Relaxed structures from a DFT study of interstitial H near the interface of amorphous Al2O3 on amorphous InGa3Zn2O8

They can include metastable forms and reference structures, such as a clean host or a free molecule. Learned potentials proposed many of the starting structures, and made any amorphous part.

A periodic cell (Al52Ga30HIn10O158Zn20, charge +1), relaxed in r2SCAN:
271
Lattice="11 0 0 0 11 0 0 0 25.3497" pbc="T T T"
O 7.858 9.365 0.227
Ga 8.328 3.943 0.303
O 0.295 9.903 0.29
In 2.517 3.887 0.441
Zn 7.534 0.308 0.641
Zn 3.621 0.671 0.703
O 5.585 7.144 0.694
Ga 9.586 9.095 0.937
Ga 5.527 5.211 0.982
Ga 3.432 7.32 1.012
O 8.953 5.497 1.136
O 5.808 3.192 1.198
O 3.671 5.445 1.183
O 1.516 7.73 1.214
In 10.998 6.198 1.282
O 8.992 2.839 1.623
O 3.009 2.283 1.684
Zn 10.936 2.869 1.724
O 3.3 10.084 1.722
O 0.371 0.994 1.782
Zn 1.448 9.692 1.919
O 6.273 0.349 2.146
O 8.989 10.56 2.12
O 0.793 4.464 2.33
O 9.863 7.799 2.336
Ga 6.039 2.086 2.614
O 6.01 5.501 2.808
Zn 8.303 6.402 2.779
O 3.936 7.803 2.781
O 7.244 8 3.052
Ga 10.282 0.371 3.17
Zn 8.716 3.642 3.326
Ga 5.623 7.278 3.349
Ga 3.858 9.851 3.447
In 7.289 10.016 3.44
Ga 2.827 2.005 3.465
O 0.38 9.831 3.608
O 7.278 2.431 3.938
O 4.653 2.533 3.863
Zn 4.771 4.568 3.913
O 0.944 6.714 3.864
Ga 10.709 8.073 3.97
O 2.868 0.333 4.122
Ga 1.273 4.809 4.086
O 10.002 1.874 4.27
O 8.721 5.238 4.305
Zn 2.788 7.135 4.324
O 5.43 9.764 4.387
O 1.759 2.946 4.58
O 3.11 5.216 4.682
O 8.671 10.678 4.905
O 2.963 8.908 5.035
Zn 1.614 10.343 5.136
Ga 8.307 1.512 5.216
O 5.182 7.221 5.173
Ga 5.487 2.441 5.567
O 5.903 4.251 5.62
O 10.029 7.993 5.641
O 0.523 4.698 5.828
Zn 10.7 2.909 5.871
Ga 4.633 8.854 5.975
O 6.655 1.139 6.122
In 7.804 4.996 6.214
Zn 4.798 5.85 6.405
O 8.752 2.867 6.49
In 2.437 3.854 6.541
Zn 10.749 6.324 6.601
O 4.043 2.428 6.734
In 9.116 9.569 6.683
O 0.558 10.294 6.689
O 4.535 10.449 6.992
O 7.083 9.157 7.199
O 0.95 2.452 7.438
Ga 6.312 10.807 7.401
O 9.189 5.739 7.489
O 1.34 7.054 7.47
O 6.313 6.004 7.644
O 3.641 5.086 7.745
Zn 1.504 0.584 7.764
O 4.217 8.047 7.782
Ga 0.856 8.746 7.771
O 8.839 0.253 8.061
Ga 4.437 1.917 8.45
In 8.027 2.218 8.464
O 10.113 8.865 8.471
O 6.12 1.169 8.704
Zn 2.899 6.711 8.688
Ga 3.856 9.786 8.671
In 6.181 7.817 8.77
O 3.139 0.74 8.9
Ga 5.449 4.826 8.938
O 2.025 9.53 8.907
O 7.126 3.995 9.092
Ga 0.365 2.737 9.211
Zn 8.777 5.128 9.253
O 9.641 3.216 9.511
O 5.49 9.704 9.62
O 0.245 0.872 9.703
O 4.505 3.292 9.662
O 1.628 3.955 9.792
Ga 9.588 10.922 9.762
Ga 9.508 7.901 9.908
O 4.864 6.298 9.952
O 7.786 7.307 9.973
O 10.089 6.232 10.347
Zn 1.903 0.053 10.37
Zn 6.291 0.238 10.567
O 8.205 0.988 10.552
O 2.154 6.941 10.617
Ga 3.084 3.347 10.814
O 9.797 9.472 10.976
In 0.784 5.418 11.138
O 3 9.827 11.326
O 2.444 1.767 11.531
In 9.124 2.588 11.632
Zn 7.827 6.306 11.723
Ga 4.414 6.375 11.744
Ga 2.204 8.312 11.889
O 5.307 1.042 12.046
O 10.987 3.531 11.954
O 3.51 4.683 12.034
O 8.222 4.466 12.139
O 6.065 6.894 12.403
Zn 3.667 0.187 12.53
O 10.286 1.106 12.815
Ga 1.069 1.573 12.803
Ga 9.849 9.097 12.817
O 3.49 7.48 12.975
O 8.496 7.83 12.957
O 0.636 8.335 12.979
O 0.639 5.644 13.261
Ga 6.17 1.889 13.388
O 1.953 0.082 13.507
Ga 6.731 8.243 13.511
O 8.018 2.129 13.611
O 5.978 3.699 13.657
Al 0.055 4.059 13.664
O 6.558 10.037 13.75
Al 7.821 4.095 13.821
Zn 4.096 4.152 13.76
O 1.284 2.866 14.07
Al 0.72 7.057 14.249
O 9.72 10.033 14.395
Ga 9.445 0.956 14.558
O 9.553 4.044 14.587
O 7.502 5.602 14.799
Al 3.742 7.509 14.805
O 4.21 5.717 15.014
O 5.517 1.377 15.103
O 5.783 7.624 15.083
O 3.361 9.306 15.085
Al 1.999 10.482 15.14
O 2.095 6.801 15.266
O 10.348 7.291 15.294
Al 6.476 10.856 15.279
O 3.303 3.438 15.501
Al 5.88 5.804 15.617
Al 8.796 6.502 15.705
Al 1.472 2.522 15.839
O 8.079 0.366 15.879
O 10.549 1.906 15.886
Al 2.566 5.142 15.884
Al 9.966 9.005 15.88
O 2.307 0.963 16.04
O 0.872 4.288 16.13
O 8.297 8.227 16.076
O 0.674 9.67 16.055
Al 4.81 2.709 16.16
Al 9.885 3.585 16.381
O 5.844 4.14 16.479
O 5.754 9.831 16.493
Al 6.613 8.242 16.705
Al 4.087 9.38 16.717
O 8.149 2.881 16.939
O 9.052 5.2 16.92
O 4.122 7.672 17.017
O 6.745 6.389 17.179
Al 7.385 4.453 17.321
Al 8.065 1.207 17.435
O 2.715 5.326 17.627
O 4.375 1.948 17.658
O 2.939 10.204 17.652
O 1.617 2.538 17.807
Al 1.176 9.623 17.794
Al 2.732 1.026 17.915
O 10.373 3.47 18.216
Al 1.253 4.36 18.221
Al 2.964 6.998 18.16
O 10.281 9.118 18.183
O 6.628 0.641 18.314
O 1.493 7.962 18.253
O 6.939 8.591 18.43
O 9.429 0.818 18.497
O 0.966 0.215 18.608
Al -0.001 1.815 18.56
O 0.2 5.754 18.57
Al 9.559 5.067 18.938
Al 7.337 6.905 18.902
Al 10.836 7.449 18.971
O 7.603 4.714 19.077
O 9.065 6.864 19.092
Al 5.187 1.495 19.182
Al 6.471 10.087 19.372
Al 9.526 10.255 19.383
H 6.999 3.027 19.524
O 3.477 0.928 19.672
O 4.83 9.371 19.687
O 3.565 6.82 19.795
O 6.172 2.94 20.04
O 1.944 4.26 20.033
O 6.059 6.476 20.049
O 0.532 1.901 20.277
O 8.021 10.079 20.263
Al 1.045 0.155 20.498
O 5.8 0.517 20.594
Al 6.214 4.799 20.573
O 2.159 9.738 20.593
O 9.878 4.733 20.669
O 0.255 7.49 20.706
Al 4.991 7.842 20.663
Al 3.827 10.454 20.692
Al 3.017 5.483 20.776
O 10.496 10.347 20.82
Al 1.39 3.055 21.221
O 4.474 4.555 21.305
Al 0.141 5.827 21.545
Al 1.803 8.156 21.552
Al 6.743 1.554 21.721
O 6.349 8.499 21.658
O 1.904 6.237 21.924
O 3.667 8.23 21.902
Al 7.663 9.549 21.934
O 8.368 2.35 21.994
O 7.28 4.915 22.039
Al 8.971 4.278 22.126
O 2.768 2.476 22.246
O 1.096 0.408 22.294
O 0.489 3.985 22.397
O 3.983 10.94 22.482
Al 10.699 10.203 22.633
Al 4.219 3.409 22.66
O 7.027 0.048 22.798
O 5.719 2.495 22.819
O 9.85 5.982 22.817
O 9.171 9.074 22.771
Al 2.564 0.852 23.053
O 0.891 8.833 23.053
O 5.042 6.324 23.363
Al 6.642 5.782 23.463
Al 4.27 7.857 23.492
Al 8.858 1.811 23.63
Al 9.32 7.47 23.576
Al 5.4 10.742 23.563
O 10.09 0.57 23.945
O 9.353 3.631 23.952
Al 0.135 3.999 24.086
O 7.644 7.115 24.059
O 5.416 9.095 24.185
O 4.113 3.495 24.422
O 2.941 7.963 24.64
O 2.184 0.576 24.715
Al 5.767 2.596 24.756
O 6.711 4.586 24.825
Al 1.129 8.386 24.797
O 5.178 0.866 24.9
O 7.589 1.941 24.865
O 0.98 5.206 25.009
O 10.343 7.704 25.006
O 0.605 2.631 25.109
Al 6.645 8.188 25.101
Al 0.491 0.763 25.277

A periodic cell (Al52Ga30HIn10O158Zn20, charge +1), relaxed in r2SCAN:
271
Lattice="11 0 0 0 11 0 0 0 25.3497" pbc="T T T"
Ga 8.352 3.895 0.236
O 7.862 9.365 0.223
O 0.271 9.891 0.293
In 2.5 3.891 0.451
Zn 7.555 0.314 0.721
Zn 3.586 0.665 0.693
O 5.584 7.182 0.69
Ga 9.576 9.078 0.939
Ga 5.531 5.226 0.965
Ga 3.43 7.333 1.011
O 8.937 5.462 1.142
O 5.783 3.186 1.215
O 3.674 5.459 1.163
O 1.508 7.713 1.202
In 10.975 6.177 1.261
O 8.971 2.82 1.62
O 2.981 2.278 1.685
Zn 10.915 2.854 1.717
O 3.283 10.085 1.731
O 0.349 0.973 1.776
Zn 1.432 9.691 1.912
O 8.974 10.544 2.138
O 6.26 0.339 2.184
O 0.782 4.451 2.332
O 9.858 7.784 2.338
Ga 6.029 2.083 2.623
O 6.004 5.508 2.794
Zn 8.289 6.4 2.756
O 3.929 7.81 2.783
O 7.244 7.998 3.08
Ga 10.277 0.361 3.172
Zn 8.676 3.679 3.28
Ga 5.617 7.281 3.343
Ga 2.815 2.001 3.467
Ga 3.847 9.854 3.452
In 7.279 10.007 3.474
O 0.37 9.818 3.61
O 7.272 2.444 3.942
O 4.641 2.532 3.868
Zn 4.768 4.566 3.894
O 0.945 6.71 3.877
Ga 10.703 8.059 3.972
O 2.858 0.332 4.135
Ga 1.267 4.806 4.083
O 10.012 1.855 4.277
O 8.72 5.248 4.298
Zn 2.792 7.129 4.321
O 5.414 9.768 4.405
O 1.75 2.942 4.589
O 3.109 5.206 4.674
O 8.665 10.68 4.921
O 2.949 8.902 5.044
Zn 1.597 10.33 5.131
Ga 8.318 1.526 5.206
O 5.165 7.223 5.167
Ga 5.495 2.451 5.561
O 5.91 4.26 5.609
O 10.056 8.005 5.662
O 0.532 4.702 5.835
Zn 10.717 2.904 5.853
Ga 4.617 8.852 5.976
O 6.666 1.153 6.123
In 7.82 4.999 6.207
Zn 4.816 5.842 6.393
O 8.764 2.88 6.482
In 2.448 3.856 6.535
Zn 10.764 6.325 6.611
O 4.056 2.43 6.738
In 9.135 9.581 6.693
O 0.573 10.297 6.71
O 4.545 10.449 7.002
O 7.106 9.164 7.219
O 0.961 2.452 7.434
Ga 6.326 10.811 7.383
O 9.193 5.756 7.488
O 1.329 7.056 7.528
O 6.327 6.008 7.636
Zn 1.541 0.599 7.745
O 3.658 5.085 7.738
O 4.231 8.051 7.78
Ga 0.863 8.757 7.799
O 8.855 0.27 8.055
Ga 4.457 1.915 8.449
In 8.038 2.223 8.448
O 10.123 8.921 8.522
O 6.135 1.157 8.707
Zn 2.933 6.719 8.674
Ga 3.877 9.784 8.68
In 6.201 7.816 8.767
O 3.152 0.743 8.902
Ga 5.461 4.823 8.927
O 2.05 9.521 8.931
O 7.138 3.996 9.081
Ga 0.374 2.736 9.204
Zn 8.795 5.137 9.25
O 9.65 3.22 9.497
O 5.494 9.685 9.648
O 0.252 0.877 9.719
O 4.523 3.288 9.665
Ga 9.607 10.905 9.748
O 1.653 3.949 9.77
O 4.88 6.297 9.934
Ga 9.525 7.913 9.941
O 7.81 7.292 9.973
O 10.144 6.247 10.322
Zn 1.91 0.053 10.361
Zn 6.313 0.228 10.564
O 8.226 0.976 10.557
O 2.251 6.948 10.66
Ga 3.095 3.332 10.807
O 9.794 9.48 11.017
In 0.838 5.435 11.101
O 2.993 9.845 11.352
O 2.457 1.758 11.543
In 9.145 2.58 11.611
Zn 7.785 6.306 11.715
Ga 4.355 6.404 11.706
O 0.008 3.538 11.898
Ga 2.2 8.34 11.928
O 5.33 1.048 12.041
O 3.489 4.686 12.022
O 8.235 4.465 12.095
O 6.028 6.904 12.38
Zn 3.693 0.196 12.536
Ga 1.087 1.537 12.817
O 10.292 1.119 12.855
Ga 9.826 9.114 12.862
O 3.488 7.501 13
O 8.486 7.828 12.974
O 0.625 8.352 13.009
O 0.7 5.659 13.235
Ga 6.18 1.901 13.386
Ga 6.71 8.23 13.502
O 1.993 0.086 13.552
O 8.028 2.163 13.642
O 5.982 3.712 13.61
Al 0.095 4.071 13.579
Zn 4.107 4.161 13.736
O 6.549 10.029 13.725
Al 7.837 4.111 13.775
O 1.299 2.871 14.046
Al 0.73 7.057 14.258
O 9.605 4.105 14.526
O 9.695 10.04 14.461
Ga 9.438 0.982 14.6
O 7.502 5.622 14.722
Al 3.767 7.525 14.813
O 4.208 5.71 15.008
O 5.484 1.36 15.082
O 5.784 7.604 15.08
O 3.404 9.315 15.125
Al 2.036 10.479 15.184
O 2.11 6.822 15.286
O 10.35 7.254 15.315
Al 6.452 10.832 15.255
O 3.294 3.438 15.515
Al 5.898 5.78 15.563
Al 8.771 6.483 15.681
Al 1.525 2.551 15.812
O 8.014 0.425 15.891
O 10.528 1.99 15.89
Al 2.593 5.168 15.873
Al 9.98 8.972 15.937
O 2.292 0.984 16.079
O 0.891 4.327 16.072
O 8.296 8.192 16.114
O 0.699 9.647 16.053
Al 4.797 2.676 16.166
Al 10.139 3.773 16.276
O 5.878 4.09 16.391
O 5.793 9.791 16.485
O 8.979 5.092 16.842
Al 6.609 8.193 16.759
Al 4.129 9.379 16.767
O 4.174 7.668 17.05
O 6.725 6.326 17.164
O 7.889 2.753 17.421
Al 7.289 4.465 17.398
Al 7.919 0.999 17.552
O 2.796 5.322 17.623
O 2.932 10.199 17.639
O 4.374 1.946 17.682
O 1.573 2.604 17.828
Al 1.194 9.592 17.792
Al 2.732 1.021 17.946
H 8.779 2.921 17.924
O 10.307 9.063 18.136
O 10.117 3.356 18.171
Al 3.019 7.001 18.183
O 1.508 7.904 18.215
O 6.512 0.446 18.398
O 9.421 0.721 18.443
Al 1.482 4.37 18.376
Al 10.96 1.787 18.526
O 6.925 8.49 18.497
O 0.969 0.217 18.577
O 0.224 5.604 18.557
Al 10.878 7.36 18.936
Al 9.553 5.007 19.002
Al 7.348 6.803 18.969
O 9.117 6.81 19.036
O 7.59 4.813 19.113
Al 5.202 1.498 19.243
Al 9.561 10.188 19.362
Al 6.43 9.943 19.539
O 4.727 9.316 19.623
O 3.448 0.918 19.69
O 3.543 6.78 19.828
O 6.052 2.871 20.144
O 2.023 4.242 20.112
O 6.039 6.423 20.123
O 0.523 1.913 20.242
O 8.077 10.104 20.249
Al 1.068 0.158 20.479
Al 6.213 4.671 20.561
Al 4.963 7.813 20.637
O 2.156 9.724 20.586
O 5.751 0.425 20.688
O 9.884 4.669 20.708
O 0.299 7.425 20.659
Al 3.84 10.439 20.704
O 10.54 10.307 20.787
Al 3.048 5.494 20.905
Al 1.389 3.011 21.262
O 4.469 4.571 21.421
O 6.35 8.688 21.446
Al 6.65 1.779 21.51
Al 1.805 8.145 21.55
Al 0.147 5.796 21.593
O 3.675 8.228 21.894
Al 7.722 9.599 21.915
O 8.332 2.336 21.977
O 7.268 4.863 22.047
O 1.9 6.253 21.993
Al 8.94 4.184 22.163
O 1.088 0.421 22.272
O 2.768 2.432 22.266
O 0.526 3.985 22.418
O 3.971 10.911 22.511
Al 10.716 10.184 22.609
Al 4.21 3.362 22.691
O 9.191 9.05 22.736
O 9.86 6.02 22.792
O 7.196 0.112 22.864
O 5.701 2.431 22.869
O 0.898 8.828 23.044
Al 2.554 0.815 23.068
O 5.081 6.409 23.361
Al 8.539 1.383 23.488
Al 6.642 5.761 23.451
Al 4.273 7.915 23.498
Al 5.451 10.817 23.529
Al 9.323 7.465 23.569
O 10.03 0.479 23.89
O 9.32 3.727 23.945
O 7.641 7.118 24.026
Al 0.086 3.958 24.093
O 5.483 9.136 24.097
O 4.096 3.48 24.445
O 2.14 0.542 24.718
O 2.954 8.024 24.651
Al 5.75 2.586 24.792
O 6.683 4.582 24.832
Al 1.123 8.387 24.798
O 5.164 0.854 24.921
O 7.575 1.918 24.887
O 0.96 5.166 25.012
O 10.337 7.697 25.004
O 0.557 2.592 25.106
Al 6.648 8.198 25.066
Al 0.437 0.747 25.26

A periodic cell (Al52Ga30HIn10O158Zn20, net moment 1 μB), relaxed in r2SCAN:
271
Lattice="11 0 0 0 11 0 0 0 25.3497" pbc="T T T"
Ga 8.36 3.91 0.241
O 7.862 9.373 0.228
O 0.274 9.899 0.285
In 2.51 3.899 0.442
Zn 7.556 0.324 0.725
Zn 3.595 0.671 0.679
O 5.612 7.196 0.757
Ga 9.578 9.084 0.933
Ga 5.536 5.234 0.968
Ga 3.423 7.339 1.01
O 5.778 3.186 1.213
O 3.678 5.468 1.161
O 8.939 5.465 1.177
O 1.502 7.721 1.199
In 10.973 6.184 1.252
O 8.969 2.821 1.622
O 2.98 2.282 1.678
Zn 10.916 2.86 1.7
O 3.283 10.096 1.726
O 0.349 0.978 1.765
Zn 1.431 9.702 1.904
O 8.973 10.548 2.144
O 6.262 0.344 2.189
O 0.779 4.455 2.326
O 9.859 7.793 2.331
Ga 6.03 2.09 2.624
O 5.998 5.5 2.808
Zn 8.295 6.401 2.787
O 3.912 7.815 2.787
O 7.25 7.991 3.128
Ga 10.278 0.371 3.166
Zn 8.683 3.673 3.288
Ga 5.608 7.282 3.325
Ga 2.814 2.004 3.459
Ga 3.838 9.851 3.45
In 7.277 10.008 3.484
O 0.37 9.825 3.603
O 4.638 2.534 3.869
Zn 4.765 4.57 3.913
O 0.942 6.71 3.875
O 7.269 2.446 3.95
Ga 10.704 8.066 3.965
O 2.853 0.335 4.129
Ga 1.257 4.804 4.08
O 10.003 1.856 4.282
O 8.715 5.233 4.322
Zn 2.786 7.129 4.34
O 5.404 9.761 4.399
O 1.744 2.938 4.581
O 3.097 5.2 4.681
O 8.66 10.676 4.934
O 2.937 8.91 5.047
Zn 1.59 10.345 5.133
Ga 8.307 1.518 5.217
O 5.134 7.215 5.159
Ga 5.486 2.443 5.566
O 5.899 4.255 5.629
O 10.029 7.992 5.642
O 0.517 4.691 5.829
Zn 10.706 2.896 5.865
Ga 4.607 8.848 5.979
O 6.649 1.135 6.116
In 7.808 4.981 6.23
Zn 4.8 5.853 6.412
O 8.758 2.854 6.509
In 2.439 3.856 6.531
Zn 10.746 6.322 6.597
O 4.043 2.428 6.736
In 9.128 9.571 6.703
O 0.539 10.29 6.692
O 4.533 10.442 6.998
O 7.091 9.161 7.209
O 0.959 2.446 7.443
Ga 6.31 10.806 7.396
O 9.197 5.726 7.502
O 1.353 7.044 7.452
O 6.313 6.011 7.648
O 3.641 5.084 7.75
Zn 1.505 0.57 7.769
O 4.214 8.042 7.796
Ga 0.858 8.73 7.761
O 8.856 0.246 8.096
Ga 4.442 1.917 8.451
In 8.044 2.214 8.493
O 10.123 8.824 8.47
O 6.127 1.169 8.703
Zn 2.885 6.697 8.709
Ga 3.86 9.782 8.682
In 6.186 7.822 8.776
O 3.149 0.735 8.896
Ga 5.449 4.828 8.94
O 2.021 9.541 8.885
O 7.13 3.998 9.074
Ga 0.377 2.735 9.212
Zn 8.78 5.127 9.269
O 9.66 3.224 9.543
O 5.498 9.709 9.623
O 0.253 0.874 9.719
O 4.506 3.294 9.662
O 1.618 3.955 9.824
Ga 9.591 10.939 9.804
Ga 9.515 7.903 9.928
O 4.865 6.297 9.963
O 7.788 7.323 9.982
Zn 1.913 0.041 10.366
O 10.063 6.226 10.396
Zn 6.304 0.243 10.567
O 8.211 1.013 10.572
O 2.099 6.926 10.609
Ga 3.088 3.345 10.822
O 9.81 9.476 10.991
In 0.752 5.39 11.198
O 3.015 9.798 11.298
O 2.458 1.744 11.502
In 9.169 2.599 11.68
Zn 7.871 6.311 11.737
Ga 4.461 6.359 11.766
Ga 2.209 8.289 11.88
O 3.545 4.672 12.04
O 5.322 1.03 12.052
O 0.013 3.53 12.071
O 8.209 4.457 12.133
O 6.103 6.897 12.413
Zn 3.681 0.166 12.51
O 10.296 1.044 12.807
Ga 1.07 1.545 12.769
Ga 9.874 9.118 12.849
O 3.513 7.474 12.961
O 8.528 7.839 12.967
O 0.652 8.34 12.99
O 0.682 5.653 13.299
Ga 6.197 1.867 13.397
O 1.975 0.049 13.478
Ga 6.766 8.242 13.533
O 8.042 2.112 13.617
O 5.999 3.678 13.67
Al 0.176 4.067 13.847
Zn 4.116 4.125 13.766
Al 7.842 4.094 13.824
O 6.594 10.039 13.764
O 1.395 2.784 14.031
Al 0.737 7.077 14.275
O 9.736 10.023 14.445
Ga 9.464 0.941 14.577
O 9.553 4.028 14.586
O 7.52 5.611 14.787
Al 3.776 7.511 14.797
O 4.227 5.711 15.002
O 5.537 1.363 15.109
O 5.793 7.62 15.083
O 3.416 9.311 15.079
Al 2.046 10.478 15.119
O 2.129 6.833 15.273
O 10.371 7.288 15.335
Al 6.506 10.848 15.301
O 3.332 3.438 15.513
Al 5.901 5.797 15.616
Al 8.808 6.499 15.718
Al 1.533 2.515 15.806
O 8.093 0.383 15.904
O 10.586 1.912 15.872
O 0.864 4.305 15.852
Al 2.566 5.148 15.851
O 2.351 0.952 16.034
Al 9.995 9.001 15.954
O 0.732 9.661 16.03
O 8.307 8.22 16.084
Al 4.84 2.704 16.16
Al 9.871 3.575 16.37
O 5.868 4.134 16.475
O 5.789 9.812 16.508
Al 6.637 8.221 16.732
Al 4.124 9.364 16.722
O 8.171 2.882 16.943
O 9.058 5.193 16.928
O 4.131 7.654 17.02
O 6.747 6.383 17.172
Al 7.387 4.433 17.358
Al 8.058 1.221 17.472
O 2.667 5.309 17.6
O 4.406 1.957 17.658
O 2.986 10.203 17.65
O 1.651 2.58 17.755
Al 1.234 9.632 17.76
Al 2.786 1.032 17.905
Al 2.96 6.982 18.146
O 10.287 9.12 18.09
O 10.427 3.48 18.183
O 1.5 7.966 18.226
O 6.627 0.628 18.322
Al 1.295 4.345 18.343
O 9.487 0.789 18.432
Al 0.034 1.809 18.508
O 6.944 8.556 18.459
O 1.013 0.224 18.57
O 0.223 5.74 18.588
Al 9.562 5.072 18.947
Al 7.345 6.85 18.926
Al 10.854 7.448 18.943
O 7.601 4.8 19.081
O 9.094 6.881 19.076
Al 5.23 1.577 19.212
Al 9.553 10.24 19.334
Al 6.477 10.083 19.376
O 3.497 0.953 19.667
H 8.357 2.333 19.687
O 4.83 9.37 19.667
O 3.55 6.808 19.782
O 6.019 2.947 20.139
O 1.977 4.253 20.073
O 6.054 6.463 20.087
O 0.567 1.911 20.231
O 8.059 10.087 20.226
Al 1.086 0.164 20.467
Al 6.231 4.728 20.532
O 5.823 0.491 20.624
Al 5.001 7.846 20.648
O 2.204 9.755 20.592
O 9.875 4.714 20.673
O 0.282 7.518 20.667
Al 3.878 10.492 20.677
Al 3.026 5.507 20.829
O 10.54 10.333 20.761
Al 1.385 3.039 21.249
O 4.455 4.63 21.411
Al 6.661 1.854 21.482
Al 0.125 5.851 21.527
Al 1.821 8.163 21.535
O 6.343 8.584 21.636
O 1.878 6.257 21.933
O 3.681 8.197 21.895
Al 7.7 9.577 21.894
O 8.335 2.367 22.017
O 7.273 4.897 22.037
Al 8.97 4.245 22.164
O 1.099 0.42 22.265
O 2.77 2.461 22.257
O 0.48 3.977 22.403
O 4.008 10.941 22.484
Al 10.72 10.188 22.586
Al 4.211 3.409 22.674
O 9.192 9.065 22.717
O 9.854 6.055 22.752
O 7.196 0.094 22.867
O 5.706 2.475 22.852
Al 2.57 0.833 23.046
O 0.909 8.841 23.039
Al 8.517 1.342 23.479
Al 6.652 5.772 23.459
O 5.078 6.394 23.469
Al 4.286 7.914 23.498
Al 5.464 10.805 23.534
Al 9.318 7.485 23.554
O 10.032 0.478 23.878
O 9.322 3.812 23.966
Al 0.089 3.97 24.085
O 7.654 7.117 24.059
O 5.449 9.148 24.165
O 4.097 3.493 24.436
O 2.952 8.02 24.648
O 2.151 0.555 24.7
Al 5.756 2.604 24.777
O 6.69 4.582 24.84
Al 1.125 8.393 24.787
O 5.169 0.872 24.905
O 7.584 1.917 24.881
O 0.971 5.173 25.006
O 10.339 7.704 24.992
O 0.553 2.598 25.096
Al 6.645 8.198 25.083
Al 0.442 0.753 25.239
